Relaxed structures from a DFT study of these cases:
- the reaction MoO2Cl2 → MoO2Cl* + Cl* at a full inhibitor layer of butylphosphonic acid (bound by BuPO3H2 + OH* → PC4H10O3* + H2O; 3.3 per nm²), less one molecule per cell, on amorphous HfO2 with 6.7 OH per nm²
- MoO2Cl2 adsorbed on a full inhibitor layer of butylphosphonic acid (bound by BuPO3H2 + OH* → PC4H10O3* + H2O; 3.3 per nm²), less one molecule per cell, on amorphous HfO2 with 6.7 OH per nm²
- the reaction O-H* + MoO2Cl2 → O-MoO2Cl* + HCl at a full inhibitor layer of butylphosphonic acid (bound by BuPO3H2 + OH* → PC4H10O3* + H2O; 3.3 per nm²) on amorphous HfO2 with 6.7 OH per nm²
- the reaction [C4H9O3P]H* + MoO2Cl2 → [C4H9O3P]MoOCl2(OH)* at a full inhibitor layer of butylphosphonic acid (bound by BuPO3H2 + OH* → PC4H10O3* + H2O; 3.3 per nm²), less one molecule per cell, on amorphous HfO2 with 6.7 OH per nm²
- the reaction O-H* + MoO2Cl2 → O-MoO2Cl* + HCl at a full inhibitor layer of butylphosphonic acid (bound by BuPO3H2 + OH* → PC4H10O3* + H2O; 3.3 per nm²), less one molecule per cell, on amorphous HfO2 with 6.7 OH per nm²
- the reaction [C4H9O3P]H* + MoO2Cl2 → [C4H9O3P]MoO2Cl* + HCl at a full inhibitor layer of butylphosphonic acid (bound by BuPO3H2 + OH* → PC4H10O3* + H2O; 3.3 per nm²) on amorphous HfO2 with 6.7 OH per nm²
- the reaction MoO2Cl2 → MoO2Cl* + Cl* at a full inhibitor layer of butylphosphonic acid (bound by BuPO3H2 + OH* → PC4H10O3* + H2O; 3.3 per nm²) on amorphous HfO2 with 6.7 OH per nm²
- MoO2Cl2 adsorbed on a full inhibitor layer of butylphosphonic acid (bound by BuPO3H2 + OH* → PC4H10O3* + H2O; 3.3 per nm²) on amorphous HfO2 with 6.7 OH per nm²

They can include metastable forms and reference structures, such as a clean host or a free molecule. Learned potentials proposed many of the starting structures, and made any amorphous part.

A slab (C16Cl2H50Hf28MoO73P4), relaxed in r2SCAN+rVV10 with the first 49 atoms held:
174
Lattice="11.0452 0 0 -0.3012 10.8186 0 0 0 32.5" pbc="T T F"
H 3.936 6.808 6
O 4.147 7.473 6.655
H 0.503 1.544 7.021
H 2.618 3.776 7.005
O 1.034 0.885 7.479
O 1.971 3.436 7.627
H 6.892 8.544 7.691
O 1.544 9.102 7.869
O 9.528 8.735 8.066
Hf 3.057 7.979 8.209
H 4.377 10.627 8.22
O 2.018 6.307 8.3
O 4.565 9.685 8.312
O 6.901 8.257 8.61
Hf -0.088 9.996 8.559
O 10.165 4.413 8.75
Hf 2.333 1.742 8.914
O 4.261 1.958 8.916
Hf 1.026 4.792 8.981
H 6.879 6.044 8.958
O 9.872 0.572 9.287
O 6.962 5.309 9.578
O 7.571 2.533 9.751
Hf 8.725 8.243 9.782
O 1.72 0.124 9.932
Hf 5.617 9.168 10.042
O 1.548 3.061 10.13
Hf 8.717 4.309 10.109
O 3.958 7.954 10.117
Hf 5.618 2.347 10.356
O 9.403 6.454 10.389
O 10.53 9.066 10.431
O 5.564 0.263 10.567
Hf 8.797 1.012 10.78
O 7.66 9.826 10.836
O 0.983 5.385 10.872
O 5.046 4.194 10.951
O 6.887 7.56 10.973
O 9.74 2.813 11.216
Hf 6.206 5.764 11.69
O 1.466 8.172 11.661
Hf 0.733 10.249 11.7
Hf -0.152 6.857 11.828
Hf 0.517 3.438 11.92
O 7.726 4.499 11.956
O 4.279 2.079 12.061
O 6.846 1.814 12.203
Hf 3.387 7.977 12.179
O 5.192 9.052 12.168
O 9.981 0.138 12.221
O 1.004 1.449 12.285
O 4.197 6.096 12.365
Hf 5.201 0.314 12.648
O 2.838 10.162 12.561
O 10.375 5.039 12.68
Hf 7.408 8.683 12.744
Hf 4.013 4.003 12.768
O 9.406 8.067 12.78
O 2.129 3.739 13.191
O 6.746 6.862 13.423
O 6.705 10.46 13.498
Hf 7.434 3.099 13.658
O 0.473 9.828 13.71
Hf 10.809 1.038 13.908
O 5.591 4.07 14.003
O 0.441 6.905 13.986
O 8.863 1.743 14.147
O -0.012 3.077 14.188
O 3.092 8.066 14.234
O 4.432 0.33 14.537
O 8.183 4.776 14.548
Hf 2.326 10.142 14.639
Hf 10.192 5.02 14.711
Hf 10.112 8.539 14.829
O 7.951 8.757 14.804
O 1.645 1.112 14.978
O 3.275 5.112 14.958
H 4.747 7.057 15.046
Hf 7.951 0.164 15.136
O 6.612 1.833 15.182
Hf 1.837 3.231 15.257
Hf 2.011 6.68 15.309
O 9.667 10.543 15.279
Hf 7.405 6.647 15.364
O 9.439 6.724 15.523
O 3.768 2.736 15.713
O 5.29 6.608 15.711
O 0.904 5.018 15.795
O 1.052 8.665 15.853
Hf 4.925 4.516 16.086
Hf 5.028 1.213 16.308
O 9.605 3.89 16.569
O 3.22 10.19 16.646
H 10.108 0.707 16.659
O 6.847 5.131 16.721
O 6.298 10.571 16.677
H 0.896 8.782 16.799
H 7.504 4.436 16.873
O 9.563 1.408 17.091
O 0.741 2.649 17.059
O 9.874 8.665 17.107
H 6.274 9.678 17.06
O 7.415 7.906 17.208
O 2.554 7.009 17.288
P 10.301 2.814 17.369
O 5.696 2.916 17.368
O 3.775 4.856 17.784
P 8.704 8.225 17.962
P 3.364 10.321 18.184
O 4.339 0.858 18.342
H 5.343 2.959 18.264
H 1.393 0.039 18.449
H 0.802 5.228 18.412
P 2.995 6.025 18.392
H 8.202 10.433 18.649
H 1.434 9.144 18.743
O 4.344 9.262 18.749
H 8.004 3.921 18.798
O 9.103 6.906 18.767
H 7.97 2.175 18.87
H 4.073 8.315 18.941
C 1.768 10.166 18.966
C 9.94 3.018 19.109
H 8.291 6.499 19.127
C 1.511 5.464 19.212
C 8.503 9.525 19.184
C 8.425 3.06 19.326
O 3.87 6.809 19.392
H 10.417 3.927 19.474
H 9.526 9.704 19.537
H 10.384 2.17 19.642
H 0.471 7.318 19.574
H 1.744 4.539 19.742
O 6.48 6.277 19.939
H 6.553 9.082 19.938
C 0.95 6.529 20.163
H 1.484 1.645 20.325
H 5.977 3.72 20.311
C 7.555 9.238 20.338
H 6.172 1.984 20.5
C 1.755 10.398 20.483
H 3.197 1.41 20.586
H 10.126 5.57 20.63
H 1.768 6.992 20.722
C 7.996 3.136 20.785
H 7.849 8.309 20.836
H 7.528 0.47 20.852
C 2.211 1.043 20.886
C 6.49 2.952 20.898
H 0.803 10.016 20.868
H 2.535 9.792 20.957
Mo 5.205 6.462 21.053
H 8.285 4.101 21.214
C -0.063 5.988 21.163
H 8.518 2.371 21.367
O 4.948 8.085 21.415
C 7.506 10.365 21.365
H 9.933 0.027 21.462
H 10.061 7.902 21.524
Cl 3.613 4.842 21.621
H 0.394 5.171 21.734
H 6.136 3.032 21.925
C 10.498 7.083 22.101
H 6.7 10.148 22.071
C 8.806 10.578 22.13
C 2.008 1.244 22.383
H 1.016 0.911 22.697
H 2.112 2.295 22.658
H 0.278 7.493 22.689
H 9.098 9.677 22.672
H 9.735 6.72 22.791
H 9.012 0.566 22.859
Cl 6.386 5.899 22.946
H 2.745 0.675 22.955

A slab (C16Cl2H50Hf28MoO73P4), relaxed in r2SCAN+rVV10 with the first 49 atoms held:
174
Lattice="11.0452 0 0 -0.3012 10.8186 0 0 0 32.5" pbc="T T F"
H 3.936 6.808 6
O 4.147 7.473 6.655
H 0.503 1.544 7.021
H 2.618 3.776 7.005
O 1.034 0.885 7.479
O 1.971 3.436 7.627
H 6.892 8.544 7.691
O 1.544 9.102 7.869
O 9.528 8.735 8.066
Hf 3.057 7.979 8.209
H 4.377 10.627 8.22
O 2.018 6.307 8.3
O 4.565 9.685 8.312
O 6.901 8.257 8.61
Hf -0.088 9.996 8.559
O 10.165 4.413 8.75
Hf 2.333 1.742 8.914
O 4.261 1.958 8.916
Hf 1.026 4.792 8.981
H 6.879 6.044 8.958
O 9.872 0.572 9.287
O 6.962 5.309 9.578
O 7.571 2.533 9.751
Hf 8.725 8.243 9.782
O 1.72 0.124 9.932
Hf 5.617 9.168 10.042
O 1.548 3.061 10.13
Hf 8.717 4.309 10.109
O 3.958 7.954 10.117
Hf 5.618 2.347 10.356
O 9.403 6.454 10.389
O 10.53 9.066 10.431
O 5.564 0.263 10.567
Hf 8.797 1.012 10.78
O 7.66 9.826 10.836
O 0.983 5.385 10.872
O 5.046 4.194 10.951
O 6.887 7.56 10.973
O 9.74 2.813 11.216
Hf 6.206 5.764 11.69
O 1.466 8.172 11.661
Hf 0.733 10.249 11.7
Hf -0.152 6.857 11.828
Hf 0.517 3.438 11.92
O 7.726 4.499 11.956
O 4.279 2.079 12.061
O 6.846 1.814 12.203
Hf 3.387 7.977 12.179
O 5.192 9.052 12.168
O 9.985 0.137 12.216
O 0.996 1.453 12.287
O 4.194 6.098 12.353
O 2.835 10.165 12.558
Hf 5.203 0.314 12.65
O 10.366 5.038 12.66
Hf 4.012 4.008 12.771
O 9.403 8.067 12.795
Hf 7.403 8.671 12.757
O 2.123 3.732 13.189
O 6.757 6.842 13.425
O 6.711 10.454 13.504
Hf 7.438 3.1 13.652
O 0.465 9.826 13.71
Hf 10.798 1.038 13.911
O 5.607 4.082 13.988
O 0.452 6.878 13.974
O 8.853 1.735 14.131
O -0.029 3.084 14.204
O 3.098 8.073 14.231
O 4.437 0.314 14.541
O 8.24 4.746 14.569
Hf 2.324 10.139 14.637
Hf 10.24 5.037 14.676
Hf 10.103 8.561 14.839
O 7.931 8.729 14.836
O 3.295 5.119 14.912
O 1.647 1.112 14.962
Hf 7.944 0.163 15.147
H 4.786 7.056 15.052
O 6.609 1.839 15.19
Hf 1.845 3.218 15.246
Hf 2.031 6.676 15.299
O 9.647 10.551 15.269
Hf 7.427 6.6 15.371
O 9.476 6.719 15.529
O 3.778 2.732 15.677
O 5.315 6.605 15.727
O 0.928 5.012 15.791
O 1.046 8.655 15.839
Hf 4.92 4.504 16.076
Hf 5.025 1.211 16.313
O 6.839 5.062 16.692
O 3.183 10.201 16.653
O 6.284 10.568 16.679
H 10.044 0.766 16.823
O 9.662 4.043 16.781
H 0.903 8.767 16.787
H 7.463 4.363 16.93
O 9.484 1.54 17.043
O 0.744 2.622 17.014
O 9.852 8.753 17.098
H 6.255 9.721 17.145
O 2.53 7.028 17.279
O 7.574 7.639 17.283
O 5.665 2.916 17.392
P 10.341 2.856 17.433
O 3.717 4.855 17.718
H 9.624 5.818 17.654
P 8.924 7.89 17.949
P 3.304 10.363 18.191
O 4.309 0.887 18.326
H 5.265 2.962 18.269
O 9.614 6.506 18.346
H 1.392 0.245 18.418
P 3.01 6.045 18.373
H 0.799 5.297 18.532
H 1.264 9.325 18.705
O 4.251 9.302 18.799
H 4.024 8.33 18.937
C 1.688 10.308 18.946
H 7.883 10.56 18.993
C 10.233 2.873 19.216
H 8.072 2.69 19.338
C 1.568 5.507 19.279
O 3.952 6.82 19.308
H 6.713 9.278 19.298
H 10.499 1.857 19.535
H 8.678 4.326 19.546
H -0.034 3.533 19.602
C 8.746 8.648 19.559
C 7.654 9.71 19.648
C 8.878 3.277 19.794
H 1.834 4.572 19.776
H 0.654 7.4 19.769
H 9.726 9.064 19.821
H 1.899 1.861 20.313
C 1.084 6.543 20.299
H 8.528 7.844 20.265
H 6.637 1.155 20.512
C 1.662 10.529 20.465
O 6.386 6.994 20.551
H 3.482 1.228 20.691
H 10.204 5.683 20.72
H 0.631 10.365 20.801
C 2.418 1.099 20.908
H 1.932 6.928 20.873
H 2.271 9.764 20.957
H 5.339 10.598 20.984
Cl 4.11 4.416 21.054
C 7.458 10.198 21.079
C 6.565 0.316 21.21
C 8.872 3.094 21.31
C 0.056 5.981 21.272
Mo 4.9 6.636 21.256
H 8.376 10.69 21.424
H 8.846 2.024 21.541
H 6.753 3.462 21.6
O 4.076 8.075 21.594
H 9.818 3.469 21.715
H 0.469 5.074 21.729
H 7.315 9.329 21.73
H 7.773 4.886 21.8
H 10.339 7.902 21.939
C 7.715 3.809 21.982
H 6.482 0.725 22.219
C 2.162 1.326 22.391
C 10.739 6.978 22.364
H 1.095 1.259 22.622
H 2.516 2.308 22.706
H 2.679 0.574 22.992
H 9.982 6.572 23.039
H 0.571 7.24 22.96
H 7.716 3.657 23.063
Cl 5.534 6.15 23.404

A slab (C16H50Hf28O71P4), relaxed in r2SCAN+rVV10 with the first 49 atoms held:
169
Lattice="11.0452 0 0 -0.3012 10.8186 0 0 0 32.5" pbc="T T F"
H 3.936 6.808 6
O 4.147 7.473 6.655
H 0.503 1.544 7.021
H 2.618 3.776 7.005
O 1.034 0.885 7.479
O 1.971 3.436 7.627
H 6.892 8.544 7.691
O 1.544 9.102 7.869
O 9.528 8.735 8.066
Hf 3.057 7.979 8.209
H 4.377 10.627 8.22
O 2.018 6.307 8.3
O 4.565 9.685 8.312
O 6.901 8.257 8.61
Hf -0.088 9.996 8.559
O 10.165 4.413 8.75
Hf 2.333 1.742 8.914
O 4.261 1.958 8.916
Hf 1.026 4.792 8.981
H 6.879 6.044 8.958
O 9.872 0.572 9.287
O 6.962 5.309 9.578
O 7.571 2.533 9.751
Hf 8.725 8.243 9.782
O 1.72 0.124 9.932
Hf 5.617 9.168 10.042
O 1.548 3.061 10.13
Hf 8.717 4.309 10.109
O 3.958 7.954 10.117
Hf 5.618 2.347 10.356
O 9.403 6.454 10.389
O 10.53 9.066 10.431
O 5.564 0.263 10.567
Hf 8.797 1.012 10.78
O 7.66 9.826 10.836
O 0.983 5.385 10.872
O 5.046 4.194 10.951
O 6.887 7.56 10.973
O 9.74 2.813 11.216
Hf 6.206 5.764 11.69
O 1.466 8.172 11.661
Hf 0.733 10.249 11.7
Hf -0.152 6.857 11.828
Hf 0.517 3.438 11.92
O 7.726 4.499 11.956
O 4.279 2.079 12.061
O 6.846 1.814 12.203
Hf 3.387 7.977 12.179
O 5.192 9.052 12.168
O 9.978 0.139 12.226
O 0.999 1.449 12.293
O 4.192 6.096 12.364
O 10.361 5.033 12.64
O 2.83 10.164 12.563
Hf 5.192 0.31 12.654
Hf 4.011 4.005 12.763
O 9.401 8.069 12.802
Hf 7.404 8.674 12.754
O 2.125 3.742 13.191
O 6.742 6.853 13.419
O 6.707 10.453 13.5
Hf 7.43 3.09 13.656
O 0.46 9.83 13.723
Hf 10.797 1.04 13.916
O 5.6 4.072 13.983
O 0.447 6.876 13.962
O 8.855 1.745 14.162
O -0.023 3.086 14.191
O 3.093 8.072 14.233
O 4.43 0.301 14.545
O 8.23 4.775 14.516
Hf 10.233 5.042 14.655
Hf 2.319 10.138 14.664
Hf 10.095 8.571 14.848
O 7.929 8.733 14.841
O 1.627 1.118 14.992
O 3.293 5.095 14.952
H 4.794 7.02 15.05
Hf 7.926 0.164 15.146
O 6.593 1.826 15.191
Hf 1.843 3.232 15.25
Hf 2.029 6.666 15.291
O 9.641 10.568 15.299
Hf 7.428 6.586 15.352
O 9.482 6.724 15.536
O 3.762 2.719 15.718
O 5.327 6.574 15.723
O 0.914 5.018 15.777
O 1.037 8.636 15.854
Hf 4.947 4.463 16.075
Hf 4.989 1.168 16.346
O 9.627 4.023 16.632
O 6.873 5.017 16.652
O 3.179 10.234 16.675
O 6.276 10.545 16.683
H 10.08 0.81 16.784
H 7.522 4.322 16.828
H 0.939 8.73 16.809
O 0.737 2.714 17.069
O 9.818 8.763 17.131
H 6.24 9.666 17.084
O 9.534 1.537 17.156
O 2.539 6.986 17.256
O 7.569 7.584 17.286
O 5.697 2.875 17.388
P 10.313 2.922 17.415
H 9.741 5.879 17.602
O 3.876 4.901 17.788
H 1.326 0.757 17.981
P 8.91 7.863 17.954
P 3.102 10.477 18.241
O 4.239 0.954 18.324
H 5.269 2.919 18.251
O 9.651 6.499 18.349
P 3.246 6.174 18.353
H 0.822 9.879 18.421
C 1.384 10.791 18.653
H 8.256 4.415 18.88
H 7.825 10.451 18.868
H 7.908 2.7 18.994
H 1.204 5.23 18.986
O 4.341 7.021 19.031
H 4.095 8.036 19.046
O 3.637 9.371 19.087
C 10.011 3.201 19.159
H 6.623 9.235 19.284
C 8.529 3.5 19.413
H 10.628 4.038 19.497
C 2.008 5.708 19.553
C 8.646 8.576 19.576
C 7.58 9.668 19.595
H 10.338 2.311 19.704
H 1.094 7.66 19.688
H 1.784 2.446 19.75
H 9.613 8.964 19.915
C 1.442 0.354 20.117
H 6.614 1.197 20.222
H 2.447 4.948 20.208
H 0.357 0.38 20.284
H 8.369 7.761 20.251
C 1.487 6.893 20.366
H 3.132 1.632 20.503
C 2.041 1.702 20.514
H 6.568 5.087 20.534
H 6.054 3.407 20.681
H 10.555 6.183 20.794
H 1.531 10.387 20.772
H 5.289 10.712 20.793
C 8.195 3.695 20.886
H 2.322 7.357 20.901
C 6.518 0.433 20.998
C 7.406 10.303 20.97
C 6.753 4.152 21.071
H 8.629 0.013 21.245
H 8.877 4.439 21.314
H 8.371 2.762 21.434
C 0.398 6.49 21.355
H 7.271 9.514 21.718
H 10.799 8.52 21.78
C 1.561 2.161 21.884
H 0.476 2.3 21.9
H 0.73 5.612 21.922
H 6.422 0.939 21.961
H 6.511 4.31 22.123
H 2.021 3.108 22.174
C 0.049 7.616 22.318
H 1.808 1.425 22.653
H 0.908 7.876 22.942
H 10.271 7.342 22.979

A slab (C16H50Hf28O71P4), relaxed in r2SCAN+rVV10 with the first 49 atoms held:
169
Lattice="11.0452 0 0 -0.3012 10.8186 0 0 0 32.5" pbc="T T F"
H 3.936 6.808 6
O 4.147 7.473 6.655
H 0.503 1.544 7.021
H 2.618 3.776 7.005
O 1.034 0.885 7.479
O 1.971 3.436 7.627
H 6.892 8.544 7.691
O 1.544 9.102 7.869
O 9.528 8.735 8.066
Hf 3.057 7.979 8.209
H 4.377 10.627 8.22
O 2.018 6.307 8.3
O 4.565 9.685 8.312
O 6.901 8.257 8.61
Hf -0.088 9.996 8.559
O 10.165 4.413 8.75
Hf 2.333 1.742 8.914
O 4.261 1.958 8.916
Hf 1.026 4.792 8.981
H 6.879 6.044 8.958
O 9.872 0.572 9.287
O 6.962 5.309 9.578
O 7.571 2.533 9.751
Hf 8.725 8.243 9.782
O 1.72 0.124 9.932
Hf 5.617 9.168 10.042
O 1.548 3.061 10.13
Hf 8.717 4.309 10.109
O 3.958 7.954 10.117
Hf 5.618 2.347 10.356
O 9.403 6.454 10.389
O 10.53 9.066 10.431
O 5.564 0.263 10.567
Hf 8.797 1.012 10.78
O 7.66 9.826 10.836
O 0.983 5.385 10.872
O 5.046 4.194 10.951
O 6.887 7.56 10.973
O 9.74 2.813 11.216
Hf 6.206 5.764 11.69
O 1.466 8.172 11.661
Hf 0.733 10.249 11.7
Hf -0.152 6.857 11.828
Hf 0.517 3.438 11.92
O 7.726 4.499 11.956
O 4.279 2.079 12.061
O 6.846 1.814 12.203
Hf 3.387 7.977 12.179
O 5.192 9.052 12.168
O 9.983 0.138 12.22
O 1.001 1.452 12.292
O 4.192 6.096 12.364
O 2.834 10.164 12.566
Hf 5.192 0.31 12.655
O 10.368 5.035 12.653
Hf 7.404 8.68 12.75
Hf 4.011 4.004 12.765
O 9.403 8.066 12.795
O 2.124 3.738 13.191
O 6.742 6.855 13.414
O 6.704 10.455 13.5
Hf 7.431 3.087 13.658
O 0.467 9.829 13.72
Hf 10.802 1.04 13.915
O 5.599 4.07 13.985
O 0.44 6.884 13.974
O 8.857 1.74 14.148
O -0.025 3.085 14.205
O 3.094 8.069 14.232
O 4.436 0.301 14.549
O 8.227 4.765 14.53
Hf 10.229 5.043 14.672
Hf 2.324 10.139 14.666
Hf 10.1 8.563 14.841
O 7.937 8.74 14.822
O 1.63 1.117 14.995
O 3.289 5.092 14.952
H 4.783 7.012 15.027
Hf 7.935 0.165 15.145
O 6.601 1.825 15.192
Hf 1.845 3.232 15.254
Hf 7.419 6.594 15.343
Hf 2.028 6.668 15.295
O 9.649 10.562 15.286
O 9.469 6.723 15.546
O 3.767 2.717 15.721
O 5.315 6.574 15.706
O 0.915 5.018 15.779
O 1.045 8.645 15.854
Hf 4.945 4.468 16.077
Hf 5 1.171 16.349
H 10.1 0.804 16.749
O 9.627 4.04 16.679
O 6.868 5.048 16.673
O 3.194 10.235 16.68
O 6.303 10.552 16.706
H 0.951 8.739 16.81
H 7.516 4.353 16.853
O 9.541 1.535 17.093
O 0.743 2.716 17.076
O 9.818 8.759 17.111
H 6.25 9.653 17.064
O 7.505 7.673 17.224
O 2.514 6.98 17.266
O 5.706 2.883 17.383
P 10.315 2.911 17.416
O 3.86 4.896 17.783
H 9.577 5.934 17.761
P 8.821 7.964 17.936
H 1.343 0.728 18.014
P 3.134 10.466 18.248
O 4.264 0.948 18.334
H 5.297 2.927 18.256
P 3.197 6.145 18.362
H 0.863 9.843 18.447
O 9.468 6.598 18.466
C 1.415 10.762 18.679
H 7.958 2.434 18.9
H 1.156 5.145 18.913
H 8.14 4.172 19.041
O 4.254 6.989 19.097
H 4.044 8.021 19.076
O 3.69 9.361 19.081
H 8.113 9.85 19.077
C 10.003 3.088 19.171
C 8.499 3.218 19.44
C 8.462 8.87 19.43
C 1.933 5.629 19.514
H 10.547 3.953 19.558
H 10.411 2.2 19.663
H 0.949 7.545 19.674
H 6.637 7.756 19.701
H 1.784 2.409 19.78
H 9.406 9.05 19.953
C 1.482 0.313 20.147
H 2.37 4.862 20.163
H 0.399 0.316 20.326
C 1.366 6.783 20.342
C 7.403 8.221 20.326
H 3.151 1.621 20.524
C 2.059 1.671 20.542
H 6.136 2.374 20.625
H 6.23 4.138 20.715
H 6.235 9.99 20.653
H 10.462 5.982 20.75
H 1.593 10.35 20.794
C 8.142 3.136 20.919
H 2.182 7.263 20.891
H 7.867 7.415 20.906
C 6.634 3.209 21.127
H 8.53 2.199 21.336
C 0.286 6.326 21.318
C 6.738 9.229 21.261
H 8.64 3.948 21.462
H 10.561 8.313 21.733
H 8.49 10.441 21.715
H 5.944 8.719 21.817
C 1.578 2.122 21.913
H 0.49 2.244 21.933
H 0.654 5.465 21.888
H 2.024 3.075 22.202
H 6.37 3.167 22.185
C 7.702 9.891 22.237
C -0.129 7.434 22.276
H 1.839 1.389 22.681
H 10.114 7.111 22.941
H 0.713 7.752 22.896
H 8.19 9.147 22.873
H 7.187 10.601 22.886

A slab (C16Cl2H50Hf28MoO73P4), relaxed in r2SCAN+rVV10 with the first 49 atoms held:
174
Lattice="11.0452 0 0 -0.3012 10.8186 0 0 0 32.5" pbc="T T F"
H 3.936 6.808 6
O 4.147 7.473 6.655
H 0.503 1.544 7.021
H 2.618 3.776 7.005
O 1.034 0.885 7.479
O 1.971 3.436 7.627
H 6.892 8.544 7.691
O 1.544 9.102 7.869
O 9.528 8.735 8.066
Hf 3.057 7.979 8.209
H 4.377 10.627 8.22
O 2.018 6.307 8.3
O 4.565 9.685 8.312
O 6.901 8.257 8.61
Hf -0.088 9.996 8.559
O 10.165 4.413 8.75
Hf 2.333 1.742 8.914
O 4.261 1.958 8.916
Hf 1.026 4.792 8.981
H 6.879 6.044 8.958
O 9.872 0.572 9.287
O 6.962 5.309 9.578
O 7.571 2.533 9.751
Hf 8.725 8.243 9.782
O 1.72 0.124 9.932
Hf 5.617 9.168 10.042
O 1.548 3.061 10.13
Hf 8.717 4.309 10.109
O 3.958 7.954 10.117
Hf 5.618 2.347 10.356
O 9.403 6.454 10.389
O 10.53 9.066 10.431
O 5.564 0.263 10.567
Hf 8.797 1.012 10.78
O 7.66 9.826 10.836
O 0.983 5.385 10.872
O 5.046 4.194 10.951
O 6.887 7.56 10.973
O 9.74 2.813 11.216
Hf 6.206 5.764 11.69
O 1.466 8.172 11.661
Hf 0.733 10.249 11.7
Hf -0.152 6.857 11.828
Hf 0.517 3.438 11.92
O 7.726 4.499 11.956
O 4.279 2.079 12.061
O 6.846 1.814 12.203
Hf 3.387 7.977 12.179
O 5.192 9.052 12.168
O 9.929 0.152 12.273
O 0.964 1.449 12.294
O 4.215 6.1 12.367
O 2.815 10.149 12.565
Hf 5.153 0.302 12.66
O 10.359 5.029 12.661
Hf 7.392 8.691 12.742
Hf 4.026 4.016 12.773
O 9.404 8.082 12.763
O 2.136 3.74 13.143
O 6.774 6.856 13.417
O 6.691 10.456 13.503
Hf 7.454 3.097 13.651
O 0.431 9.874 13.683
O 0.377 6.875 13.934
Hf 10.814 1.051 13.951
O 5.639 4.061 13.97
O 8.869 1.743 14.229
O -0.01 3.115 14.205
O 3.114 8.04 14.225
O 4.432 0.238 14.556
O 8.246 4.818 14.559
Hf 10.25 5.069 14.702
Hf 10.176 8.556 14.717
Hf 2.257 10.087 14.713
O 7.962 8.734 14.82
O 3.29 5.065 14.949
O 1.657 1.106 14.951
H 4.778 6.944 14.955
Hf 7.943 0.132 15.139
O 6.608 1.826 15.235
Hf 1.897 3.297 15.205
Hf 7.418 6.617 15.353
Hf 1.948 6.823 15.373
O 9.671 10.524 15.422
O 5.331 6.54 15.64
O 3.803 2.688 15.663
O 9.509 6.81 15.696
O 0.944 5.082 15.765
O 0.963 8.625 15.765
Hf 4.927 4.449 16.064
Hf 5.001 1.131 16.311
O 9.712 4.034 16.733
O 6.858 5.038 16.694
O 3.208 10.219 16.675
O 6.325 10.529 16.69
H 10.121 0.846 16.777
O 0.861 2.713 16.937
H 7.547 4.396 16.919
H 6.305 9.628 17.053
O 9.677 1.577 17.274
H 9.672 6.948 17.345
O 2.572 7.092 17.292
O 7.274 7.769 17.279
O 5.463 2.861 17.543
P 10.504 2.972 17.458
H 0.85 10.747 17.559
O 3.875 5.008 17.722
P 3.046 10.421 18.234
O 4.356 0.801 18.341
P 3.329 6.287 18.349
O 9.523 7.209 18.299
H 8.409 1.43 18.431
C 1.654 0.139 18.509
H 1.687 1.225 18.615
P 8 7.473 18.574
O 4.549 7.106 18.864
H 4.235 8.086 18.989
O 3.45 9.293 19.109
C 10.637 3.179 19.237
H 1.224 5.792 19.215
H 6.54 5.966 19.245
Mo 4.808 2.776 19.345
O 7.485 6.191 19.31
H 8.299 9.706 19.298
O 3.133 2.999 19.396
H 0.647 3.422 19.403
H 9.929 5.189 19.399
Cl 7.618 1.379 19.474
H 10.576 10.596 19.548
H 0.615 9.222 19.564
H 10.479 2.19 19.678
H 8.688 4.001 19.698
C 2.206 5.893 19.691
C 0.586 10.313 19.661
C 7.998 8.774 19.783
C 9.74 4.23 19.88
O 5.484 4.205 19.969
H 6.01 9.588 20.031
H 2.486 4.905 20.063
H 2.2 7.929 20.449
H 8.826 8.49 20.444
C 6.703 8.951 20.586
H 6.208 7.984 20.718
C 2.17 6.91 20.839
C 1.056 10.732 21.047
H 1.359 1.009 21.111
Cl 5.043 1.43 21.228
H 2.095 10.42 21.193
H 4.252 6.609 21.3
C 9.98 4.357 21.383
H 1.211 6.802 21.358
H -0.002 4.562 21.562
H 9.43 5.234 21.74
C 3.307 6.716 21.839
H 10.097 2.238 21.889
H 7.549 10.47 21.868
H 8.483 2.935 22.043
C 6.967 9.548 21.97
H 10.174 10.458 22.004
H 0.188 9.048 22.095
C 0.169 10.141 22.133
C 9.548 3.135 22.185
H 3.611 8.809 22.289
H 3.158 5.772 22.375
H 6.008 9.843 22.402
H 8.652 8.279 22.55
C 3.405 7.876 22.82
C 7.667 8.58 22.916
H 7.074 7.672 23.05
H 0.483 10.442 23.134
H 9.724 3.283 23.252
H 2.471 8.01 23.372
H 4.203 7.72 23.549
H 7.818 9.032 23.898
